Relaxed structures from a DFT study of Y on N's site in free-standing monolayer h-BN

They can include metastable forms and reference structures, such as a clean host or a free molecule. Learned potentials proposed many of the starting structures, and made any amorphous part.

A slab (B81N80Y), relaxed in HSE06:
162
Lattice="22.4557 0 0 -11.2278 19.4472 0 0 0 16" pbc="T T F"
N 14.968 1.434 6.646
B 4.982 12.958 6.638
N 2.481 14.396 6.644
N 4.977 14.397 6.602
N 7.479 14.406 6.643
B 3.728 15.115 6.602
B 6.225 15.116 6.595
N 1.232 16.558 6.645
N 3.725 16.556 6.575
N 6.218 16.553 6.556
B 2.479 17.278 6.603
B 4.971 17.275 6.553
B 7.463 17.271 6.58
N 2.481 18.72 6.604
N 4.969 18.717 6.557
N 7.448 18.706 6.564
B 1.237 19.444 6.641
B 3.728 19.441 6.597
B 6.213 19.435 6.581
B 9.972 -0.001 6.698
N 7.493 1.445 6.742
N 9.983 1.441 6.686
N 12.475 1.438 6.658
N 17.462 1.427 6.658
B 8.74 2.165 6.704
B 11.231 2.162 6.677
B 13.724 2.158 6.675
B 16.219 2.151 6.695
N 6.259 3.612 6.75
N 8.747 3.607 6.692
N 11.239 3.603 6.694
N 13.734 3.599 6.725
B 7.503 4.33 6.708
B 9.994 4.327 6.695
B 12.488 4.322 6.726
N 5.01 5.775 6.749
N 7.502 5.772 6.696
N 9.995 5.769 6.708
B 6.254 6.493 6.707
B 8.748 6.491 6.701
B 11.242 6.488 6.746
N 3.751 7.927 6.74
N 6.25 7.933 6.69
N 8.746 7.933 6.707
B 4.997 8.647 6.701
B 7.496 8.652 6.694
B 9.992 8.653 6.745
N 2.491 10.074 6.743
N 4.992 10.086 6.683
N 7.493 10.092 6.691
B 3.738 10.797 6.695
B 6.24 10.806 6.675
B 8.74 10.814 6.724
N 1.237 12.233 6.736
N 3.734 12.237 6.665
N 6.236 12.246 6.655
N 8.736 12.256 6.722
B 2.484 12.955 6.679
B 7.483 12.967 6.672
N -0.014 14.397 6.731
B 1.233 15.117 6.671
B 8.724 15.131 6.692
N -1.262 16.563 6.738
N 8.719 16.57 6.655
B -0.014 17.281 6.681
N -2.505 18.728 6.746
N -0.01 18.723 6.667
B 8.679 19.416 6.676
B 7.477 0.005 6.78
N 19.947 1.394 6.784
B 18.715 2.133 6.779
B 6.252 2.171 6.779
N 16.234 3.588 6.79
B 5.017 4.337 6.806
B 14.985 4.314 6.786
N 12.49 5.764 6.763
N 14.986 5.754 6.844
B 3.759 6.489 6.778
B 13.738 6.481 6.821
N 11.241 7.93 6.772
B 2.496 8.633 6.778
B 12.487 8.65 6.828
N -0.004 10.066 6.842
N 9.989 10.095 6.761
B 1.241 10.791 6.773
B 11.234 10.818 6.819
N -1.257 12.233 6.833
N 11.229 12.262 6.843
B -0.011 12.955 6.766
B 9.981 12.982 6.784
N -2.509 14.403 6.833
N 9.977 14.425 6.788
B -1.262 15.121 6.767
N -3.759 16.572 6.844
B -2.509 17.287 6.775
B 9.957 17.302 6.776
N 9.933 18.738 6.781
B 4.978 0.019 6.919
N 5.008 1.455 6.865
N 3.783 3.625 6.942
N 18.74 3.562 6.932
B 17.489 4.296 6.892
N 17.485 5.735 6.95
N 2.517 5.77 6.864
B 1.258 6.462 6.917
B 16.236 6.467 6.911
N 1.251 7.905 6.856
N 13.735 7.924 6.857
N 16.23 7.91 6.937
B 0.002 8.622 6.887
B 14.982 8.641 6.909
N -2.495 10.064 6.926
N 12.482 10.093 6.856
N 14.974 10.086 6.931
B -3.742 10.794 6.937
B -1.251 10.789 6.869
B 13.727 10.815 6.909
N -3.751 12.24 6.917
N 13.718 12.261 6.937
B -4.998 12.97 6.937
B -2.504 12.959 6.862
B 12.471 12.988 6.91
N -5.007 14.415 6.927
N 12.462 14.436 6.949
B -3.757 15.13 6.87
B 11.217 15.159 6.89
N 11.207 16.609 6.931
B -5.007 17.299 6.888
N -5.004 18.738 6.858
B 3.779 2.188 6.999
B 2.537 4.34 6.998
N -2.462 5.693 7.044
N 0.018 5.718 7.022
B -3.713 6.437 6.995
B -1.227 6.44 7.01
N -3.727 7.888 6.984
N -1.239 7.889 6.956
B -4.975 8.624 6.962
B -2.485 8.617 6.959
N -4.987 10.072 6.959
B -6.235 10.805 6.952
N -6.246 12.253 6.959
B -7.494 12.987 6.962
N -7.508 14.436 6.984
B -6.255 15.147 6.959
B -8.757 15.174 6.995
N -8.776 16.629 7.045
N -6.263 16.59 6.957
B -7.512 17.325 7.012
N -7.514 18.764 7.023
B 22.286 0.121 7.146
B 21.229 1.954 7.146
B -2.44 4.232 7.055
B -10.03 17.379 7.055
B 2.475 0.067 7.161
N -1.177 3.464 7.176
B 0.048 4.27 7.16
N -10.064 18.857 7.177
N 2.555 1.49 7.255
N 1.321 3.628 7.254
B 1.417 2.259 7.718
Y -0.064 1.397 9.447

A slab (B81N80Y, charge -1, net moment 1 μB), relaxed in r2SCAN+rVV10:
162
Lattice="22.4948 0 0 -11.2474 19.4811 0 0 0 16" pbc="T T F"
Y -0.765 2.148 6.794
B -11.236 19.457 7.933
N -10.009 18.748 8.341
N 11.256 16.567 8.401
N 10.034 18.74 8.383
N 10.003 14.412 8.546
B 11.253 15.139 8.502
B 10.02 17.311 8.463
B 12.491 17.318 8.456
N -0.003 5.83 8.612
N 2.475 5.766 8.627
B 1.246 6.519 8.593
N 3.739 7.934 8.638
N 1.25 7.965 8.585
B 0 8.682 8.621
B 2.498 8.672 8.606
N 0 10.126 8.643
N 2.501 10.118 8.619
B 1.252 10.842 8.642
B 3.752 10.832 8.64
N 11.25 12.247 8.643
N 8.749 12.251 8.633
B 7.504 12.983 8.636
B 10.001 12.974 8.605
B 12.499 12.975 8.646
N 7.507 14.425 8.632
N 12.5 14.412 8.579
B 8.761 15.148 8.585
B 13.741 15.15 8.641
N -8.759 16.588 8.625
N 8.768 16.585 8.588
B 2.41 0.008 8.72
B 20.094 0.001 8.685
N 1.181 3.604 8.693
B 2.44 4.306 8.717
B -0.002 4.397 8.672
B -1.248 6.525 8.678
B 3.724 6.481 8.678
N 6.236 7.921 8.731
N -1.252 7.968 8.662
B 7.488 8.642 8.741
B -2.499 8.676 8.727
B 4.989 8.65 8.67
N -2.5 10.121 8.731
N 4.996 10.099 8.65
N 7.495 10.087 8.688
N 9.996 10.083 8.727
B -1.25 10.842 8.699
B 6.248 10.817 8.66
B 8.747 10.808 8.681
B 11.248 10.807 8.716
N -1.25 12.286 8.734
N 1.253 12.286 8.682
N 3.754 12.277 8.662
N 6.251 12.262 8.651
N 13.748 12.253 8.721
B 0.002 13.006 8.731
B 2.506 13.003 8.693
B 5.007 12.995 8.668
B 14.994 12.986 8.745
N -7.503 14.427 8.727
N 2.508 14.447 8.744
N 5.011 14.439 8.7
B 6.266 15.16 8.685
N 6.276 16.603 8.73
B -7.529 17.328 8.749
B 7.538 17.326 8.691
N -1.195 3.63 8.837
N -2.479 5.782 8.776
N 4.968 5.754 8.784
B -3.728 6.493 8.833
B 6.221 6.474 8.799
N -3.741 7.942 8.797
N 8.74 7.919 8.806
B 9.993 8.64 8.799
B 12.5 8.642 8.847
B -4.99 8.657 8.831
N -4.996 10.104 8.808
N 12.499 10.084 8.779
N 15 10.091 8.821
B -6.247 10.821 8.807
B -3.75 10.835 8.775
B 13.749 10.811 8.774
N -6.249 12.265 8.787
N -3.751 12.279 8.787
B -5.004 12.997 8.797
B -2.502 13.004 8.781
N -5.006 14.439 8.815
N -2.503 14.446 8.825
N 0.003 14.449 8.788
B -6.262 15.161 8.786
B -3.759 15.165 8.848
B -1.251 15.168 8.839
B 1.257 15.168 8.799
B 3.764 15.166 8.751
N -6.269 16.602 8.816
N 3.77 16.608 8.815
B 5.032 17.327 8.814
N -7.556 18.765 8.825
N 7.565 18.768 8.774
B 4.932 0 8.946
B 17.569 0.002 8.886
N 20.205 1.439 8.901
N 3.678 3.59 8.891
B -2.448 4.329 8.856
B 4.937 4.304 8.885
N 7.476 5.756 8.886
N 9.989 5.758 8.944
N 17.524 5.763 8.928
B 8.732 6.475 8.88
B 11.246 6.476 8.929
B 16.27 6.48 8.931
N 11.246 7.92 8.862
N 13.753 7.922 8.896
N 16.258 7.928 8.883
B 15.005 8.646 8.868
N -3.764 16.606 8.902
N -1.253 16.609 8.903
N 1.26 16.609 8.868
B -5.026 17.326 8.899
B -2.512 17.326 8.937
B 0.003 17.327 8.919
B 2.519 17.327 8.878
N 2.525 18.768 8.947
N 5.047 18.768 8.895
B 7.46 0.001 9.004
B 9.987 0.002 9.009
B 12.513 0.002 8.989
B 15.04 0.002 8.952
N 2.305 1.425 8.991
N 4.9 1.44 8.995
N 7.449 1.442 9.028
N 9.984 1.443 9.038
N 12.514 1.443 9.029
N 15.049 1.443 9.004
N 17.6 1.443 8.958
B 3.589 2.136 8.973
B 18.9 2.147 8.958
B 6.168 2.151 9.004
B 8.713 2.156 9.03
B 11.248 2.157 9.036
B 13.783 2.156 9.025
B 16.326 2.154 8.997
N 6.199 3.596 8.969
N 8.723 3.599 9.008
N 11.247 3.6 9.028
N 13.77 3.599 9.029
N 16.292 3.598 9.016
N 18.81 3.599 8.986
B 7.46 4.311 8.957
B 9.984 4.314 8.997
B 12.508 4.315 9.014
B 15.031 4.314 9.01
B 17.551 4.312 8.982
N 12.503 5.759 8.975
N 15.016 5.76 8.977
B 13.76 6.478 8.952
N -5.04 18.765 8.968
N -2.519 18.767 8.994
N 0.003 18.768 8.981
B 0.914 2.155 9.051
B -0.872 2.18 9.206

A slab (B81N80Y, charge -1, net moment 1 μB), relaxed in r2SCAN+rVV10:
162
Lattice="22.4948 0 0 -11.2474 19.4811 0 0 0 16" pbc="T T F"
N 4.993 14.426 6.549
B 3.743 15.148 6.545
N 3.741 16.59 6.529
N 6.239 16.589 6.548
B 2.493 17.313 6.542
B 4.993 17.313 6.534
N 2.493 18.756 6.542
N 4.988 18.754 6.542
B 9.993 -0.001 6.596
N 7.502 1.445 6.638
N 9.999 1.443 6.59
N 12.498 1.442 6.574
N 14.996 1.44 6.586
B 8.749 2.165 6.609
B 11.249 2.164 6.586
B 13.751 2.162 6.595
B 16.253 2.158 6.646
N 8.755 3.61 6.604
N 11.253 3.608 6.6
N 13.754 3.606 6.63
B 7.502 4.331 6.626
B 10.003 4.33 6.605
B 12.505 4.328 6.626
N 7.506 5.777 6.618
N 10.005 5.775 6.616
B 6.252 6.496 6.63
B 8.753 6.497 6.616
B 11.255 6.496 6.641
N 3.752 7.937 6.649
N 6.254 7.941 6.611
N 8.754 7.942 6.619
B 4.999 8.657 6.618
B 7.502 8.662 6.611
B 10.003 8.664 6.645
N 2.497 10.096 6.639
N 4.999 10.102 6.6
N 7.502 10.106 6.608
B 3.746 10.818 6.606
B 6.249 10.825 6.596
B 8.751 10.831 6.635
N 1.245 12.26 6.628
N 3.745 12.262 6.583
N 6.248 12.267 6.584
N 8.75 12.273 6.64
B -0.005 12.982 6.646
B 2.494 12.982 6.591
B 4.995 12.985 6.57
B 7.498 12.993 6.606
N -0.006 14.426 6.62
N 2.493 14.425 6.567
N 7.496 14.433 6.597
B -1.256 15.15 6.643
B 1.243 15.148 6.582
B 6.244 15.151 6.561
N -1.256 16.593 6.622
N 1.242 16.591 6.563
B -2.507 17.317 6.649
B -0.007 17.314 6.585
B 7.491 17.314 6.607
N 7.479 18.749 6.628
N -2.504 18.759 6.629
N -0.005 18.757 6.575
B 1.246 19.479 6.561
B 3.745 19.478 6.552
B 6.242 19.476 6.601
B 7.491 0.002 6.661
N 17.494 1.435 6.652
B 6.249 2.167 6.681
N 6.259 3.612 6.665
N 16.256 3.601 6.709
B 5.004 4.332 6.724
B 15.01 4.323 6.685
N 5.008 5.778 6.67
N 12.505 5.773 6.652
N 15.006 5.769 6.719
B 3.751 6.491 6.69
B 13.757 6.492 6.696
N 1.251 7.927 6.732
N 11.254 7.941 6.66
N 13.754 7.938 6.716
B 0.002 8.644 6.748
B 2.497 8.649 6.672
B 12.504 8.663 6.698
N -0.001 10.093 6.705
N 10.003 10.108 6.658
N 12.501 10.107 6.719
B -1.25 10.814 6.718
B 1.247 10.815 6.657
B 11.251 10.833 6.701
N -3.752 12.264 6.743
N -1.253 12.26 6.689
N 11.249 12.277 6.726
B -2.503 12.985 6.707
B 9.999 13.003 6.695
N -2.505 14.429 6.686
N 9.997 14.443 6.719
B -3.756 15.155 6.714
B 8.746 15.164 6.658
N -3.756 16.597 6.698
N 8.741 16.6 6.664
B -5.009 17.324 6.74
N -5.005 18.764 6.721
B 4.987 0.01 6.789
N 5.008 1.449 6.752
B 18.756 2.144 6.801
N 3.771 3.619 6.847
B 17.517 4.311 6.805
N 2.509 5.773 6.763
N 17.507 5.759 6.816
B -3.727 6.466 6.845
B 1.251 6.475 6.8
B 16.261 6.484 6.77
N -3.739 7.92 6.812
N -1.244 7.92 6.802
N 16.254 7.931 6.774
B -4.988 8.647 6.789
B -2.491 8.642 6.793
B 15.005 8.657 6.751
N -4.996 10.096 6.777
N -2.498 10.092 6.757
N 15 10.103 6.762
B -6.245 10.825 6.773
B -3.747 10.817 6.761
B 13.75 10.831 6.753
N -6.251 12.271 6.777
N 13.746 12.276 6.776
B -7.502 13.003 6.79
B -5.002 12.992 6.76
B 12.496 13.006 6.775
N -7.508 14.448 6.812
N -5.005 14.436 6.754
N 12.492 14.448 6.82
B -8.76 15.185 6.846
B -6.257 15.166 6.789
B 11.243 15.181 6.812
N -6.259 16.607 6.795
B 9.986 17.34 6.81
B 8.722 19.468 6.803
N 19.977 1.414 6.909
B 3.757 2.172 6.887
N 18.758 3.588 6.885
B 2.508 4.327 6.894
N -2.481 5.738 6.9
N 0.009 5.747 6.898
B -1.235 6.466 6.871
N -8.767 16.629 6.899
N 11.238 16.618 6.89
B -7.513 17.342 6.865
N -7.512 18.779 6.889
N 9.965 18.765 6.914
B -2.458 4.276 6.973
B -10.021 17.38 6.972
B 2.484 0.039 7.058
N 2.538 1.47 7.122
N -1.218 3.544 7.137
N 1.292 3.62 7.129
B 0.024 4.291 7.066
N -10.033 18.822 7.128
B 22.39 0.046 7.369
B 21.213 2.05 7.393
B 1.376 2.229 7.629
Y -0.037 1.426 9.471

A slab (B81N80Y, charge -1, net moment 3 μB), relaxed in r2SCAN+rVV10:
162
Lattice="22.4948 0 0 -11.2474 19.4811 0 0 0 16" pbc="T T F"
N 2.454 5.702 6.844
N 4.969 5.743 6.842
B 3.704 6.441 6.836
N 3.726 7.9 6.828
N 6.23 7.923 6.837
B 2.481 8.627 6.844
B 4.975 8.636 6.828
B 7.479 8.654 6.848
N 2.494 10.081 6.844
N 4.99 10.089 6.824
N 7.489 10.103 6.835
B 3.742 10.811 6.834
B 6.24 10.824 6.825
B 8.739 10.836 6.845
N 3.753 12.26 6.839
N 6.252 12.275 6.823
N 8.748 12.284 6.832
B 5.003 12.994 6.834
B 7.503 13.014 6.825
B 9.997 13.019 6.846
N 5.011 14.441 6.845
N 7.515 14.464 6.826
N 10.005 14.466 6.835
B 6.263 15.179 6.844
B 8.768 15.213 6.832
N 8.783 16.665 6.843
B 10.038 17.439 6.849
B 0.117 0.237 6.86
B 1.1 1.939 6.856
N 1.154 3.477 6.857
N 3.71 3.566 6.879
N 6.226 3.592 6.923
N 8.733 3.603 6.944
B 2.412 4.228 6.851
B 4.957 4.296 6.879
B 7.474 4.317 6.917
N 7.477 5.762 6.883
N 9.981 5.772 6.932
B 1.217 6.443 6.889
B 6.218 6.474 6.853
B 8.727 6.489 6.896
N 1.234 7.902 6.87
N 8.732 7.936 6.875
N 11.232 7.942 6.93
B -0.008 8.631 6.915
B 9.982 8.664 6.891
B 12.484 8.666 6.948
N -0.002 10.083 6.899
N 9.987 10.111 6.871
N 12.486 10.111 6.924
B -1.248 10.807 6.925
B 1.248 10.805 6.871
B 11.238 10.839 6.889
B 13.738 10.833 6.941
N -1.244 12.253 6.918
N 1.255 12.254 6.874
N 11.242 12.284 6.875
N 13.741 12.276 6.932
B -2.492 12.975 6.938
B 0.007 12.976 6.9
B 2.504 12.981 6.862
B 12.493 13.01 6.907
N -2.488 14.419 6.945
N 0.01 14.421 6.91
N 2.509 14.427 6.876
N 12.497 14.453 6.914
B -1.239 15.142 6.935
B 1.26 15.147 6.903
B 3.76 15.157 6.873
B 11.252 15.201 6.872
N -1.237 16.586 6.949
N 1.261 16.591 6.924
N 3.762 16.601 6.905
N 6.268 16.621 6.873
N 11.261 16.646 6.875
B 0.011 17.312 6.945
B 2.511 17.318 6.932
B 5.015 17.332 6.92
B 7.523 17.365 6.891
N 10.059 18.903 6.856
B 12.504 -0.001 6.975
B 15.006 0.006 7.003
B 17.514 0.019 7.047
N 2.488 1.392 7.05
N 4.995 1.423 7.02
N 7.497 1.434 6.98
N 9.996 1.439 6.971
N 12.495 1.443 6.995
N 14.994 1.448 7.05
B 3.723 2.131 7.001
B 6.236 2.149 6.976
B 8.741 2.158 6.965
B 11.243 2.163 6.982
B 13.745 2.167 7.032
N 11.236 3.608 6.98
N 13.735 3.611 7.047
B 9.982 4.327 6.952
B 12.486 4.331 7.008
N -0.025 5.726 6.988
N 12.482 5.776 6.997
B -1.261 6.464 7.042
B 11.231 6.496 6.953
B 13.734 6.498 7.023
N -3.758 7.932 7.04
N -1.258 7.916 6.98
N 13.733 7.943 6.992
N 16.234 7.94 7.039
B -2.503 8.642 6.994
B 14.986 8.662 7
B 17.49 8.654 7.022
N -5.003 10.098 6.983
N -2.5 10.089 6.957
N 14.988 10.106 6.969
B -3.748 10.812 6.964
B 16.243 10.822 6.97
N -6.249 12.264 6.959
N -3.744 12.256 6.951
B -7.499 12.992 6.953
B -4.994 12.978 6.961
N -7.494 14.432 6.969
N -4.987 14.419 6.971
B -6.237 15.142 6.989
B -3.738 15.14 6.968
B -8.744 15.166 6.967
N -8.736 16.603 7.013
N -6.227 16.578 7.018
N -3.732 16.582 6.984
B -7.476 17.3 7.037
B -4.982 17.303 7.012
B -2.486 17.307 6.972
B -9.985 17.351 6.995
N -4.976 18.744 7.022
N -9.962 18.79 7.046
N -2.486 18.751 6.979
N 0.008 18.755 6.961
N 2.507 18.761 6.967
N 5.009 18.772 6.987
N 7.522 18.799 6.991
B -6.226 19.465 7.041
B -3.738 19.472 6.996
B -1.242 19.476 6.971
B 20.03 0.067 7.093
N 17.493 1.456 7.141
B 16.247 2.17 7.119
B -0.044 4.261 7.091
B 14.987 4.332 7.096
N -2.515 5.763 7.136
N 14.981 5.778 7.079
B 16.236 6.496 7.092
B 18.738 6.485 7.113
N -7.453 18.73 7.058
B -8.693 19.446 7.059
N 16.231 3.614 7.158
B 17.486 4.332 7.221
N 17.48 5.777 7.155
B 18.75 2.172 7.293
N 18.722 3.618 7.333
B 19.988 4.317 7.29
N 19.989 1.465 7.417
N -1.275 3.597 7.413
B 21.213 2.18 7.87
Y 0.679 1.058 9.177

A slab (B81N80Y, charge -1, net moment 1 μB), relaxed in HSE06:
162
Lattice="22.4557 0 0 -11.2278 19.4472 0 0 0 16" pbc="T T F"
Y -0.693 2.161 6.795
B 11.232 19.42 7.956
N 11.234 16.537 8.441
N -9.995 18.714 8.357
N 10.014 18.703 8.407
B 11.232 15.112 8.548
B 10.001 17.28 8.501
B 12.468 17.288 8.482
N -0.003 5.822 8.64
B 1.244 6.51 8.635
N 1.248 7.953 8.638
N 9.984 14.386 8.604
N 12.478 14.386 8.619
B 8.744 15.121 8.644
N -8.745 16.559 8.646
N 8.752 16.556 8.638
B 2.403 0.009 8.734
B 20.06 0.002 8.708
N 1.178 3.599 8.711
B 2.435 4.301 8.746
B -0.002 4.391 8.689
N 2.47 5.758 8.668
B -1.246 6.515 8.706
B 3.717 6.471 8.727
N 3.733 7.921 8.698
N -1.249 7.956 8.701
B 4.98 8.636 8.733
B 0 8.668 8.671
B 2.494 8.658 8.667
N 0 10.11 8.697
N 2.497 10.101 8.686
N 4.987 10.082 8.721
B -1.248 10.825 8.744
B 1.25 10.824 8.704
B 3.745 10.814 8.712
B 6.236 10.799 8.732
B 8.731 10.79 8.743
N 6.24 12.241 8.726
N 8.733 12.23 8.7
N 11.229 12.225 8.694
N 1.251 12.265 8.743
N 3.747 12.256 8.736
B 4.998 12.973 8.742
B 7.49 12.96 8.706
B 9.983 12.951 8.664
B 12.476 12.952 8.688
N 7.494 14.4 8.7
B 6.255 15.134 8.749
B 13.716 15.124 8.669
B 7.525 17.296 8.735
N -1.192 3.621 8.838
N 4.959 5.745 8.826
N -2.475 5.772 8.793
B 6.21 6.463 8.845
N -3.734 7.929 8.821
N 6.225 7.908 8.787
B 7.475 8.627 8.797
B 9.976 8.625 8.842
B -2.494 8.662 8.761
N -4.987 10.087 8.833
N -2.496 10.104 8.768
N 7.481 10.07 8.753
N 9.978 10.065 8.779
N 12.477 10.067 8.814
N 14.974 10.074 8.845
B -6.236 10.803 8.831
B -3.744 10.817 8.805
B 11.228 10.788 8.762
B 13.725 10.792 8.805
N -6.239 12.244 8.811
N 13.724 12.231 8.754
N -3.745 12.258 8.816
N -1.248 12.266 8.778
B -4.996 12.975 8.821
B -2.498 12.982 8.815
B 0.002 12.985 8.782
B 2.501 12.981 8.759
B 14.967 12.963 8.771
N -7.491 14.402 8.75
N -4.998 14.415 8.835
N 0.002 14.425 8.833
N 2.504 14.422 8.804
N 5.002 14.414 8.768
B -6.251 15.135 8.804
B 1.255 15.142 8.846
B 3.757 15.14 8.811
N -6.26 16.574 8.829
N 6.265 16.575 8.782
B -7.517 17.298 8.763
N -7.545 18.734 8.835
N 7.552 18.736 8.804
B 17.538 0.003 8.912
N 20.173 1.438 8.915
N 3.67 3.584 8.917
B -2.444 4.322 8.864
B 4.927 4.297 8.915
N 7.462 5.746 8.92
N 17.493 5.753 8.938
B -3.721 6.482 8.851
B 8.716 6.463 8.914
B 11.226 6.465 8.95
B 16.242 6.469 8.941
N 8.724 7.905 8.852
N 11.227 7.906 8.892
N 13.73 7.908 8.913
N 16.229 7.914 8.898
B -4.982 8.642 8.852
B 12.478 8.626 8.875
B 14.979 8.631 8.886
N -2.499 14.422 8.854
B -3.753 15.14 8.869
B -1.25 15.142 8.871
N -3.758 16.578 8.917
N -1.251 16.581 8.928
N 1.257 16.582 8.906
N 3.764 16.58 8.864
B -5.018 17.297 8.91
B 0.003 17.298 8.946
B 2.514 17.298 8.916
B 5.023 17.298 8.858
N 5.038 18.736 8.927
B 4.921 0 8.956
B 7.446 0.001 9.013
B 9.969 0.002 9.021
B 12.491 0.003 9.007
B 15.014 0.003 8.976
N 2.297 1.423 9.007
N 4.889 1.437 9.008
N 7.435 1.44 9.037
N 9.965 1.441 9.047
N 12.492 1.442 9.039
N 15.023 1.442 9.017
N 17.57 1.442 8.973
B 3.58 2.131 8.991
B 6.156 2.147 9.018
B 18.87 2.143 8.969
B 8.697 2.152 9.04
B 11.228 2.153 9.044
B 13.759 2.153 9.033
B 16.299 2.151 9.008
N 6.188 3.589 8.992
N 8.707 3.592 9.023
N 11.227 3.593 9.034
N 13.746 3.593 9.033
N 16.264 3.592 9.022
N 18.778 3.592 8.991
B 7.446 4.303 8.981
B 9.966 4.306 9.01
B 12.486 4.307 9.019
B 15.005 4.306 9.015
B 17.521 4.304 8.989
N 9.971 5.747 8.966
N 12.481 5.748 8.985
N 14.99 5.749 8.983
B 13.736 6.466 8.961
B -2.509 17.297 8.953
N -5.033 18.734 8.976
N -2.515 18.736 9.005
N 0.002 18.736 8.999
N 2.52 18.737 8.974
B 0.908 2.155 9.073
B -0.872 2.176 9.205

A slab (B81N80Y, charge -1, net moment 1 μB), relaxed in HSE06:
162
Lattice="22.4557 0 0 -11.2278 19.4472 0 0 0 16" pbc="T T F"
N 12.476 1.439 6.545
N 3.738 12.241 6.547
B 4.987 12.962 6.539
N 2.488 14.4 6.525
N 4.984 14.401 6.519
B 1.241 15.121 6.539
B 3.737 15.122 6.51
B 6.234 15.125 6.543
N 1.24 16.562 6.52
N 3.734 16.561 6.498
N 6.229 16.561 6.538
B -0.007 17.284 6.544
B 2.489 17.283 6.506
B 4.985 17.283 6.518
N -0.005 18.725 6.536
N 2.489 18.724 6.51
N 4.981 18.722 6.533
B 1.244 19.445 6.528
B 3.74 19.444 6.534
B 7.476 0.002 6.642
B 9.975 -0.001 6.563
N 7.487 1.442 6.62
N 9.981 1.44 6.56
N 14.971 1.437 6.572
B 8.732 2.161 6.585
B 11.23 2.16 6.558
B 13.727 2.158 6.575
B 16.226 2.154 6.645
N 8.739 3.603 6.581
N 11.234 3.602 6.575
N 13.73 3.6 6.614
B 7.488 4.323 6.608
B 9.985 4.323 6.582
B 12.484 4.321 6.607
N 7.492 5.766 6.598
N 9.988 5.765 6.595
N 12.484 5.763 6.637
B 6.241 6.484 6.612
B 8.738 6.485 6.596
B 11.236 6.485 6.625
N 3.745 7.923 6.631
N 6.242 7.927 6.59
N 8.739 7.928 6.6
N 11.235 7.927 6.646
B 4.99 8.642 6.596
B 7.489 8.647 6.59
B 9.986 8.649 6.629
N 2.492 10.078 6.611
N 4.99 10.084 6.572
N 7.489 10.089 6.586
N 9.985 10.091 6.644
B 1.244 10.796 6.628
B 3.739 10.799 6.575
B 6.238 10.806 6.57
B 8.736 10.812 6.618
N 1.242 12.239 6.59
N 6.237 12.246 6.557
N 8.735 12.252 6.626
B -0.005 12.959 6.609
B 2.49 12.959 6.552
B 7.485 12.97 6.588
N -0.007 14.401 6.578
N 7.483 14.408 6.584
B -1.255 15.123 6.606
N -1.255 16.564 6.583
B -2.504 17.287 6.619
B 7.478 17.284 6.614
N -2.501 18.727 6.6
N 7.466 18.716 6.648
B 6.232 19.442 6.609
N 17.465 1.433 6.663
B 6.237 2.163 6.672
N 6.247 3.605 6.654
N 16.228 3.595 6.708
B 4.995 4.324 6.717
B 14.984 4.315 6.678
N 4.998 5.768 6.658
N 14.98 5.758 6.714
B 3.744 6.479 6.68
B 13.734 6.481 6.687
N 1.248 7.913 6.722
N 13.73 7.924 6.71
B 0.001 8.629 6.737
B 2.492 8.634 6.653
B 12.483 8.648 6.689
B 14.979 8.642 6.749
N -2.494 10.074 6.746
N -0.002 10.075 6.684
N 12.479 10.09 6.713
B -1.248 10.795 6.698
B 11.232 10.815 6.693
N -3.746 12.243 6.729
N -1.252 12.239 6.66
N 11.229 12.255 6.722
B -2.499 12.962 6.683
B 9.982 12.98 6.688
N -4.997 14.411 6.744
N -2.502 14.404 6.658
N 9.98 14.418 6.719
B -3.75 15.129 6.694
B 8.731 15.137 6.656
N -3.751 16.569 6.676
N 8.726 16.571 6.673
B -5.002 17.294 6.729
N -4.998 18.732 6.712
B 4.976 0.01 6.792
N 4.998 1.447 6.755
B 18.724 2.139 6.823
B 17.487 4.303 6.81
N 17.477 5.749 6.819
N 2.504 5.764 6.763
B -3.72 6.454 6.85
B 1.249 6.464 6.8
B 16.233 6.472 6.77
N -3.733 7.905 6.813
N -1.242 7.906 6.799
N 16.226 7.917 6.774
B -4.979 8.632 6.789
B -2.487 8.627 6.789
N -4.987 10.078 6.774
N 14.974 10.086 6.761
B -6.234 10.806 6.772
B -3.74 10.798 6.752
B 13.726 10.813 6.751
N -6.241 12.25 6.775
N 13.722 12.255 6.777
B -7.489 12.981 6.791
B -4.993 12.969 6.751
B 12.474 12.983 6.775
N -7.495 14.423 6.814
N 12.47 14.423 6.825
B -6.247 15.141 6.786
B 11.223 15.155 6.818
N -6.249 16.579 6.794
B 9.968 17.309 6.83
B 8.707 19.433 6.836
N 19.943 1.411 6.944
B 3.749 2.169 6.899
N 3.765 3.614 6.85
N 18.726 3.582 6.898
B 2.505 4.321 6.904
N -2.476 5.728 6.909
N 0.01 5.737 6.908
B -1.233 6.454 6.877
B -8.745 15.159 6.852
N -8.752 16.6 6.91
N 11.218 16.589 6.904
B -7.501 17.313 6.873
N -7.501 18.747 6.902
N 9.947 18.73 6.949
B -2.453 4.268 6.987
B -10.005 17.351 6.99
B 2.477 0.04 7.081
N 2.534 1.47 7.148
B 0.025 4.283 7.085
N -1.215 3.537 7.157
N 1.292 3.616 7.152
N -10.018 18.789 7.156
B 22.348 0.042 7.408
B 21.181 2.047 7.418
B 1.374 2.229 7.653
Y -0.031 1.427 9.502
